Relaxed structures from a DFT study of the aqueous cleavage of the In-O bond of In(OH)2(H2O)-OZn(OH)(H2O)2 (a cluster model of an oxide of In, Ga, Zn or Sn, such as IGZO or ITO) by water; 3 further explicit waters, hydrolysis

They can include metastable forms and fragments. Learned potentials proposed many of the starting structures.

The reactants' complex (17 H, 1 In, 11 O and 1 Zn atoms, singlet), relaxed in B3LYP-D4 in a continuum of water:
30
pbc="F F F"
O -0.09 2.84 1.492
Zn -0.447 0.84 1.617
O -1.788 0.544 0.095
O -1.105 0.02 3.211
O 1.295 0.292 0.817
In 1.653 0.964 -1.184
O -0.264 0.769 -2.046
O 3.486 1.097 -2.124
O 1.945 -1.339 -1.549
O -1.247 -2.533 2.583
O -2.208 -2.141 0.104
O 1.349 3 -0.581
O -0.593 -1.901 -2.179
H 1.048 -1.715 -1.776
H -1.291 0.685 -0.77
H -2.059 -0.411 0.081
H -1.147 -1.573 2.881
H -0.532 0.207 3.969
H -0.465 1.48 -2.672
H 3.754 2.028 -2.152
H 0.503 2.99 0.645
H 2.512 -1.516 -2.316
H 1.44 -0.664 0.888
H -0.349 -2.897 2.578
H -1.86 -2.365 1.012
H -3.092 -2.532 0.049
H -0.881 3.39 1.386
H 2.195 3.44 -0.407
H -0.62 -0.913 -2.266
H -1.142 -2.088 -1.387

The products' complex (17 H, 1 In, 11 O and 1 Zn atoms, singlet), relaxed in B3LYP-D4 in a continuum of water:
30
pbc="F F F"
O -0.769 -1.643 -3.671
Zn -0.579 -0.969 -1.903
O -2.139 -1.28 -0.622
O 0.9 -1.799 -0.75
O -0.202 1.01 -1.932
In 0.901 1.075 1.713
O 2.234 0.148 0.392
O 1.795 2.394 3.02
O -0.022 -0.453 2.773
O -0.514 1.989 0.468
O 2.474 1.314 -2.003
O -0.72 -2.505 1.323
O -2.963 0.966 0.541
H -0.954 -2.593 -3.657
H -1.79 -1.802 0.145
H -2.503 -0.436 -0.223
H 1.468 -1.083 -0.321
H 0.451 -2.243 0.01
H 3.046 -0.127 0.845
H 2.203 3.117 2.519
H 0.768 1.154 -2.104
H -0.753 -0.101 3.304
H -0.352 1.432 -1.026
H -0.449 2.955 0.511
H 2.501 0.881 -1.104
H 2.929 0.698 -2.597
H -0.477 -1.749 1.949
H -0.863 -3.294 1.867
H -3.541 1.51 -0.014
H -2.08 1.435 0.547
